Relaxed structures: Fm-3m PrN(100) on C2/c BiVO4(010)

2 cells of PrN(100) on 1 of BiVO4(010), with [010] along [001]; the film is strained by −1.6% and −1.8% in the plane and +1.3% along its normal. The learned potential PET-MAD placed the film on the substrate, for up to three pairs of terminations. DFT then relaxed up to 6 Å on each side of the interface, with the rest of the substrate held and the rest of the film rigid, and the same atoms of each slab alone.

The interface (8 Bi, 18 N, 32 O, 18 Pr and 8 V atoms), relaxed in r2SCAN+rVV10:
84
Lattice="5.1104 0 0 0.0016 5.1177 0 0 0 60.48" pbc="T T F"
O 2.017 1.145 7.407
O 0.517 3.979 7.412
V 1.276 0.001 8.349
Bi 3.841 2.563 8.383
O 2.606 4.291 9.235
O 5.075 0.831 9.255
O 2.585 1.801 10.194
O 5.09 3.321 10.187
V 1.279 2.558 11.09
Bi 3.837 5.117 11.092
O 0.594 1.327 12.036
O 1.96 3.794 12.03
O 3.12 1.288 13.138
O 4.547 3.829 13.138
Bi 1.278 0 14.055
V 3.834 2.559 14.06
O 0 1.835 14.976
O 2.557 3.282 14.976
O 2.556 0.724 16.014
O 0.001 4.394 16.014
V 3.833 0 16.93
Bi 1.278 2.559 16.935
O 4.546 1.271 17.852
O 3.121 3.847 17.852
O 1.991 1.271 18.92
O 0.566 3.847 18.92
V 1.278 0 19.842
Bi 3.834 2.559 19.837
O 0.001 0.724 20.758
O 2.556 4.394 20.758
O 2.555 1.835 21.796
O 0.001 3.282 21.796
Bi 3.833 0 22.717
V 1.278 2.559 22.712
O 0.565 1.288 23.634
O 1.992 3.83 23.634
O 3.135 1.31 24.751
O 4.531 3.809 24.753
Bi 1.28 0.002 25.589
V 3.834 2.559 25.69
O 0.043 1.801 26.587
O 2.519 3.324 26.589
O 2.567 0.822 27.557
O 5.109 4.301 27.57
Bi 1.282 2.562 28.348
V 3.834 0.004 28.463
O 4.629 1.148 29.422
O 3.026 3.988 29.423
Pr 5.101 1.288 31.921
Pr 2.551 3.846 31.921
N 2.485 1.322 32.123
N 0.059 3.823 32.124
Pr 2.546 1.289 34.563
N 5.088 1.284 34.585
Pr 5.106 3.847 34.563
N 2.565 3.856 34.585
N 2.548 1.29 37.204
Pr 5.103 1.29 37.204
Pr 2.549 3.849 37.204
N 5.104 3.849 37.204
Pr 2.548 1.29 39.838
N 5.103 1.29 39.838
N 2.549 3.849 39.838
Pr 5.104 3.849 39.838
N 2.548 1.29 42.472
Pr 5.103 1.29 42.472
Pr 2.549 3.849 42.472
N 5.104 3.849 42.472
Pr 2.548 1.29 45.106
N 5.103 1.29 45.106
N 2.549 3.849 45.106
Pr 5.104 3.849 45.106
N 2.548 1.29 47.74
Pr 5.103 1.29 47.74
Pr 2.549 3.849 47.74
N 5.104 3.849 47.74
Pr 2.55 1.289 50.393
Pr 5.106 3.848 50.393
N 5.104 1.293 50.492
N 2.55 3.852 50.492
N 2.552 1.289 52.879
N 5.108 3.848 52.879
Pr 5.105 1.29 53
Pr 2.551 3.849 53

The strained slab of Fm-3m PrN(100) alone (18 N and 18 Pr atoms), relaxed in r2SCAN+rVV10:
36
Lattice="5.1104 0 0 0.0016 5.1177 0 0 0 34.56" pbc="T T F"
Pr 5.103 1.288 6.827
Pr 2.548 3.848 6.827
N 2.55 1.288 6.936
N 5.107 3.847 6.936
N 5.104 1.289 9.325
N 2.549 3.848 9.325
Pr 2.548 1.287 9.38
Pr 5.104 3.846 9.38
N 2.548 1.288 12.019
Pr 5.104 1.288 12.019
Pr 2.549 3.847 12.019
N 5.104 3.847 12.019
Pr 2.548 1.288 14.653
N 5.104 1.288 14.653
N 2.549 3.847 14.653
Pr 5.104 3.847 14.653
N 2.548 1.288 17.287
Pr 5.104 1.288 17.287
Pr 2.549 3.847 17.287
N 5.104 3.847 17.287
Pr 2.548 1.288 19.921
N 5.104 1.288 19.921
N 2.549 3.847 19.921
Pr 5.104 3.847 19.921
N 2.548 1.288 22.555
Pr 5.104 1.288 22.555
Pr 2.549 3.847 22.555
N 5.104 3.847 22.555
Pr 2.55 1.288 25.208
Pr 5.106 3.847 25.208
N 5.104 1.292 25.307
N 2.55 3.85 25.307
N 2.553 1.287 27.694
N 5.109 3.846 27.694
Pr 5.105 1.289 27.815
Pr 2.551 3.848 27.815

The interface (8 Bi, 18 N, 32 O, 18 Pr and 8 V atoms), relaxed in r2SCAN+rVV10:
84
Lattice="5.1104 0 0 0.0016 5.1177 0 0 0 60.48" pbc="T T F"
O 2.406 1.825 7.397
O 0.123 3.327 7.426
V 1.275 2.559 8.352
Bi 3.843 5.098 8.383
O 0.452 1.229 9.238
O 2.111 3.873 9.25
O 3.075 1.259 10.195
O 4.592 3.86 10.196
Bi 1.28 0.001 11.098
V 3.83 2.558 11.094
O 5.068 1.871 12.035
O 2.597 3.245 12.04
O 2.556 0.724 13.126
O 0.001 4.394 13.126
V 3.833 0 14.042
Bi 1.278 2.559 14.047
O 4.546 1.271 14.964
O 3.121 3.847 14.964
O 1.991 1.271 16.032
O 0.566 3.847 16.032
Bi 3.834 2.559 16.949
V 1.278 0 16.954
O 0.001 0.724 17.87
O 2.556 4.394 17.87
O 2.555 1.835 18.909
O 0.001 3.282 18.909
Bi 3.833 0 19.83
V 1.278 2.559 19.825
O 0.565 1.288 20.746
O 1.992 3.83 20.746
O 3.12 1.288 21.814
O 4.547 3.829 21.814
Bi 1.278 0 22.731
V 3.834 2.559 22.736
O 0 1.835 23.652
O 2.557 3.282 23.652
O 2.583 0.702 24.753
O 5.085 4.415 24.752
Bi 1.278 2.56 25.592
V 3.833 0 25.692
O 4.59 1.317 26.59
O 3.074 3.804 26.592
O 2.096 1.271 27.579
O 0.459 3.852 27.568
Bi 3.834 2.562 28.353
V 1.275 0 28.473
O 0.131 0.796 29.431
O 2.413 4.311 29.433
Pr 5.076 1.251 31.929
Pr 2.523 3.814 31.93
N 2.555 1.323 32.134
N 5.054 3.751 32.131
N 5.085 1.239 34.594
Pr 2.522 1.256 34.572
N 2.518 3.831 34.594
Pr 5.077 3.811 34.571
N 2.523 1.254 37.212
Pr 5.078 1.254 37.212
Pr 2.523 3.813 37.212
N 5.079 3.813 37.212
Pr 2.523 1.254 39.846
N 5.078 1.254 39.846
N 2.523 3.813 39.846
Pr 5.079 3.813 39.846
N 2.523 1.254 42.48
Pr 5.078 1.254 42.48
Pr 2.523 3.813 42.48
N 5.079 3.813 42.48
Pr 2.523 1.254 45.115
N 5.078 1.254 45.115
N 2.523 3.813 45.115
Pr 5.079 3.813 45.115
N 2.523 1.254 47.749
Pr 5.078 1.254 47.749
Pr 2.523 3.813 47.749
N 5.079 3.813 47.749
Pr 2.524 1.254 50.401
Pr 5.08 3.813 50.401
N 5.079 1.258 50.5
N 2.524 3.817 50.5
N 2.527 1.254 52.887
N 5.083 3.812 52.887
Pr 5.08 1.255 53.008
Pr 2.525 3.814 53.008
